Relaxed structures from a DFT study of one V atom on free-standing monolayer 1H-NbS2 with two S vacancies, one in each face and as close as they can be

They can include metastable forms and reference structures, such as a clean host or a free molecule. Learned potentials proposed many of the starting structures, and made any amorphous part.

A slab (Nb16S30V, net moment 3 μB), relaxed in rev-vdW-DF2:
47
Lattice="13.3287 0 0 -6.6643 11.543 0 0 0 17" pbc="T T F"
S 6.661 0.027 6.805
S 1.651 2.856 6.783
S 4.992 2.884 6.823
S 8.327 2.881 6.818
S 11.67 2.858 6.783
S -0.001 5.759 6.816
S 3.348 5.765 6.786
S 6.656 5.794 6.813
S 9.977 5.767 6.784
S -1.666 8.649 6.823
S 1.66 8.651 6.829
S 5.065 8.703 6.806
S 8.264 8.702 6.809
S -3.346 11.531 6.757
S 3.34 11.524 6.759
Nb 1.603 0.921 8.232
Nb 11.722 0.925 8.229
Nb 9.976 3.879 8.349
Nb 4.98 0.943 8.365
Nb 8.353 0.946 8.364
Nb 0.001 3.847 8.37
Nb 3.339 3.877 8.353
Nb 6.667 3.887 8.38
Nb -1.697 6.706 8.37
Nb 1.698 6.701 8.372
Nb 4.973 6.724 8.376
Nb 8.344 6.708 8.373
Nb -3.372 9.629 8.359
Nb 3.373 9.623 8.361
Nb -0.006 9.655 8.38
Nb 6.664 9.699 8.352
S 3.181 0.006 9.901
S 6.664 0.027 9.949
S 10.146 0.004 9.901
S 4.979 2.872 9.915
S 8.343 2.871 9.917
S -0.002 5.748 9.932
S 6.658 5.805 9.943
S -1.68 8.654 9.919
S 1.674 8.658 9.918
S 5.058 8.728 9.916
S 8.271 8.725 9.909
S 1.636 2.805 9.978
S 11.679 2.809 9.971
S 3.345 5.756 9.957
S 9.982 5.755 9.953
V -0.013 1.226 10.243

A slab (Nb16S30V, net moment 3 μB), relaxed in rev-vdW-DF2:
47
Lattice="13.3287 0 0 -6.6643 11.543 0 0 0 17" pbc="T T F"
S 3.283 0.047 6.808
S 6.681 0.03 6.785
S 10.046 0.017 6.785
S 1.681 2.817 6.804
S -1.624 2.9 6.759
S 4.997 2.894 6.812
S 8.355 2.903 6.817
S 0.024 5.792 6.828
S 3.367 5.773 6.785
S 6.685 5.79 6.821
S 9.993 5.772 6.806
S -4.973 8.687 6.757
S -1.637 8.672 6.823
S 1.697 8.676 6.816
S 5.037 8.697 6.783
Nb 11.744 0.941 8.232
Nb 6.69 9.706 8.232
Nb 1.616 0.932 8.347
Nb 8.316 0.977 8.35
Nb 5.05 0.975 8.372
Nb 0.038 3.823 8.36
Nb 6.653 3.838 8.38
Nb 10.043 3.846 8.363
Nb 3.349 3.888 8.374
Nb -1.678 6.732 8.38
Nb 1.73 6.733 8.373
Nb 4.997 6.724 8.353
Nb 8.359 6.772 8.364
Nb 3.355 9.631 8.371
Nb -3.339 9.659 8.358
Nb 0.03 9.67 8.371
S 3.265 0.03 9.906
S -1.573 2.767 9.902
S 1.657 2.809 9.913
S 4.988 2.887 9.942
S 8.371 2.895 9.917
S 0.025 5.776 9.918
S 6.689 5.808 9.915
S 9.994 5.769 9.947
S -1.65 8.682 9.919
S 1.707 8.683 9.932
S -5.058 8.798 9.901
S 6.693 0.034 9.953
S 10.093 0.035 9.973
S 3.374 5.78 9.957
S 5.074 8.736 9.978
V 5.621 10.953 10.243

A slab (Nb16S30V), relaxed in rev-vdW-DF2:
47
Lattice="13.3287 0 0 -6.6643 11.543 0 0 0 17" pbc="T T F"
S -1.694 3.001 6.848
S 3.217 11.508 6.848
S 6.647 0.018 6.949
S 3.347 5.763 6.941
S 9.972 5.777 6.949
S 1.575 2.705 6.959
S 4.947 2.871 6.983
S 8.318 2.892 6.965
S 0.008 5.752 6.994
S 6.651 5.822 6.983
S -5.035 8.722 7.002
S -1.662 8.654 7.001
S 1.687 8.659 6.994
S 5.109 8.827 6.958
S -3.407 11.541 7.002
Nb 12.072 0.724 7.306
Nb 5.017 0.94 8.542
Nb 8.292 0.963 8.524
Nb -0.008 3.775 8.523
Nb 3.288 3.868 8.517
Nb 6.633 3.865 8.518
Nb 9.976 3.879 8.523
Nb -1.696 6.703 8.542
Nb 1.706 6.71 8.532
Nb 8.359 6.728 8.542
Nb 4.959 6.761 8.517
Nb 0.011 9.659 8.542
Nb 3.391 9.662 8.523
Nb 1.603 0.835 8.575
Nb -3.335 9.62 8.565
Nb 6.742 9.736 8.576
V 11.996 0.768 9.684
S 3.282 0.008 10.12
S 6.667 0.027 10.122
S 1.609 2.77 10.094
S 4.951 2.891 10.07
S 8.315 2.894 10.077
S 0.013 5.74 10.072
S 3.361 5.755 10.101
S 6.636 5.809 10.069
S 9.974 5.755 10.121
S -1.643 8.643 10.097
S 1.699 8.66 10.073
S 8.298 8.696 10.121
S 5.069 8.764 10.094
S 9.95 0.002 10.152
S 11.638 2.924 10.152

A slab (Nb16S30V, net moment 2 μB), relaxed in rev-vdW-DF2:
47
Lattice="13.3287 0 0 -6.6643 11.543 0 0 0 17" pbc="T T F"
S 1.54 2.689 6.823
S 3.338 5.8 6.823
S 5.135 9.004 6.827
S 6.678 0.034 6.915
S 9.986 0.099 6.95
S 11.611 2.731 6.919
S 4.943 2.875 6.866
S 8.292 2.907 6.895
S -0.021 5.709 6.879
S 9.983 5.736 6.901
S 6.653 5.838 6.874
S -1.657 8.659 6.914
S 1.71 8.73 6.898
S -3.397 11.526 6.92
Nb 12.403 0.354 6.956
S -5.02 8.732 6.959
Nb -0.035 3.751 8.438
Nb 3.266 3.85 8.365
Nb 6.627 3.867 8.411
Nb 1.661 6.753 8.384
Nb 4.982 6.837 8.372
Nb 1.646 0.855 8.473
Nb 5 0.959 8.462
Nb 8.267 1.052 8.542
Nb 9.918 3.828 8.506
Nb -1.695 6.714 8.455
Nb 8.345 6.735 8.467
Nb -3.314 9.617 8.513
Nb -0.004 9.662 8.477
Nb 3.383 9.701 8.484
Nb 6.756 9.666 8.575
V 11.229 1.188 8.811
S 3.353 5.781 9.91
S 1.625 2.8 9.965
S 4.912 2.934 9.956
S 0.027 5.736 9.961
S 6.588 5.825 9.951
S 9.977 5.77 10.04
S -1.636 8.631 10.04
S 1.691 8.652 9.99
S 5.035 8.731 10.022
S 3.28 0.021 10.053
S 6.614 0.026 10.066
S -1.678 2.963 10.147
S 8.229 2.968 10.071
S -4.996 8.657 10.094
S 3.218 11.54 10.177

A slab (Nb16S30V, net moment 2 μB), relaxed in rev-vdW-DF2:
47
Lattice="13.3287 0 0 -6.6643 11.543 0 0 0 17" pbc="T T F"
S -1.131 3.127 6.265
S 1.801 2.733 7.078
S 3.356 5.761 7.212
S -0.064 5.922 7.156
S -3.276 11.517 7.227
S 5.068 2.87 7.29
S -1.666 8.698 7.301
S 1.681 8.711 7.283
S 5.005 8.655 7.29
S 8.278 8.695 7.321
S 6.785 0.064 7.364
S 10.196 0.088 7.44
S 6.672 5.76 7.364
S 8.522 2.885 7.487
S 9.931 5.726 7.531
V 10.801 2.333 7.646
Nb 0.025 3.818 8.414
Nb 1.737 0.918 8.696
Nb 3.301 3.841 8.751
Nb 1.69 6.72 8.756
Nb 5.031 0.957 8.863
Nb 6.622 3.842 8.933
Nb 4.952 6.706 8.856
Nb -1.7 6.809 8.877
Nb -3.351 9.635 8.86
Nb 0.023 9.648 8.877
Nb 3.336 9.566 8.907
Nb 6.579 9.552 8.872
Nb 8.34 0.935 9.048
Nb 8.238 6.8 8.975
Nb 11.759 0.543 9.26
Nb 9.636 4.04 9.429
S 11.665 2.877 9.861
S 1.532 2.797 10.193
S -0.019 5.636 10.218
S 3.218 0.054 10.379
S 4.891 2.885 10.4
S 3.257 5.707 10.362
S 1.647 8.577 10.409
S -1.67 8.712 10.441
S 6.57 5.781 10.482
S 4.999 8.63 10.472
S -5.078 8.794 10.476
S -0.043 11.529 10.5
S 3.326 11.432 10.648
S 8.108 2.826 10.735
S -3.344 6.045 10.657

A slab (Nb16S30V, net moment 2 μB), relaxed in rev-vdW-DF2:
47
Lattice="13.3287 0 0 -6.6643 11.543 0 0 0 17" pbc="T T F"
V 10.098 1.865 6.63
S -1.442 3.046 6.982
S 8.215 2.952 7.04
S 3.305 11.269 6.982
S -3.349 5.817 7.083
S -0.048 11.534 7.083
S 3.243 0.036 7.152
S 1.708 2.821 7.177
S 4.95 2.883 7.176
S 0.05 5.815 7.182
S 3.345 5.764 7.152
S 6.642 5.814 7.176
S 1.653 8.592 7.182
S -1.676 8.663 7.155
S 5.075 8.653 7.177
S 8.254 8.716 7.152
Nb 8.286 0.922 8.625
Nb 11.583 1.008 8.591
Nb 10.009 3.906 8.625
Nb 1.606 0.938 8.704
Nb 5.021 0.947 8.703
Nb 0.054 3.852 8.71
Nb 6.637 3.863 8.713
Nb -1.696 6.712 8.7
Nb 8.354 6.721 8.703
Nb -3.369 9.64 8.696
Nb 3.355 9.57 8.71
Nb 0.003 9.655 8.7
Nb 6.654 9.682 8.704
Nb 3.343 3.915 8.756
Nb 1.719 6.703 8.773
Nb 4.945 6.69 8.756
S 10.064 0.025 10.19
S 11.674 2.814 10.19
S 8.374 2.86 10.17
S -1.684 8.667 10.244
S 3.254 0.036 10.254
S 6.68 0.019 10.264
S 1.653 2.797 10.279
S 5.007 2.858 10.278
S 9.988 5.748 10.264
S -0.021 5.766 10.284
S 6.693 5.777 10.278
S 1.66 8.677 10.284
S 5.069 8.712 10.279
S 8.26 8.706 10.254
S 3.356 5.758 10.37

A slab (Nb16S30V), relaxed in rev-vdW-DF2:
47
Lattice="13.3287 0 0 -6.6643 11.543 0 0 0 17" pbc="T T F"
S -1.65 3.082 6.752
S -4.819 8.574 6.752
S 6.676 0.012 6.933
S 8.321 2.87 6.926
S -3.317 5.779 6.878
S -0.014 5.777 6.911
S 3.343 5.783 6.932
S 6.646 5.778 6.924
S -1.667 8.65 6.914
S 1.555 8.595 6.89
S 3.217 0.012 6.963
S 1.618 2.779 6.966
S 4.971 2.873 6.955
S 5.037 8.839 6.978
S 3.512 11.489 6.978
Nb 1.533 0.888 8.5
Nb 4.99 0.939 8.499
Nb 8.334 0.98 8.499
Nb 11.351 1.588 8.5
Nb 0.018 3.901 8.5
Nb 3.303 3.865 8.5
Nb 6.668 3.857 8.5
Nb 9.916 3.954 8.5
Nb 8.393 6.611 8.5
Nb -1.673 6.74 8.5
Nb 1.63 6.659 8.499
Nb 5.013 6.726 8.499
Nb 7.048 9.03 8.499
Nb 3.072 9.475 8.499
Nb -3.289 9.611 8.499
Nb -0.08 9.636 8.499
V 5.315 10.762 8.499
S 3.218 0.012 10.036
S 1.618 2.779 10.034
S 4.971 2.873 10.043
S 5.037 8.84 10.021
S 3.512 11.489 10.021
S 6.676 0.012 10.066
S 8.321 2.87 10.073
S -3.317 5.779 10.121
S -0.013 5.778 10.088
S 3.343 5.783 10.067
S 6.646 5.778 10.075
S -1.667 8.65 10.085
S 1.556 8.595 10.109
S -1.65 3.082 10.248
S -4.819 8.574 10.246

A slab (Nb16S30V, net moment 3 μB), relaxed in rev-vdW-DF2:
47
Lattice="13.3287 0 0 -6.6643 11.543 0 0 0 17" pbc="T T F"
S -1.731 3.05 6.796
S -4.962 8.609 6.845
S 3.324 0.011 6.936
S 1.651 2.919 6.942
S 4.804 8.586 6.857
S 8.361 2.763 7.004
S 4.987 2.896 7.023
S 6.585 5.749 7.017
S 9.925 5.721 7.017
S -0.047 5.763 6.97
S 3.293 5.757 7.031
S -1.708 8.624 6.976
S 1.582 8.674 6.971
S -0.046 11.524 7.038
S 13.158 0.143 7.655
Nb 10.948 1.065 7.978
Nb 6.555 9.394 8.235
Nb 1.857 1.076 8.546
Nb -0.042 3.82 8.487
Nb 8.261 6.715 8.534
Nb -3.378 9.606 8.498
Nb 3.176 9.591 8.51
Nb 4.926 0.975 8.588
Nb 3.318 3.82 8.579
Nb 6.638 3.839 8.595
Nb 9.92 3.839 8.596
Nb -1.699 6.709 8.553
Nb 1.601 6.707 8.553
Nb 4.939 6.765 8.578
Nb -0.099 9.598 8.584
Nb 8.132 0.995 8.671
V 5.403 11.368 9.847
S 11.7 2.435 9.892
S 8.206 8.735 9.997
S 3.176 11.505 10.047
S 1.589 2.861 10.136
S -0.066 5.68 10.103
S 3.285 5.793 10.125
S 6.601 5.8 10.125
S 9.94 5.759 10.123
S -1.775 8.624 10.116
S 1.631 8.643 10.124
S 5.017 8.943 10.128
S -3.414 11.494 10.15
S 4.965 2.898 10.151
S 8.276 2.905 10.204
S -0.134 11.493 10.193
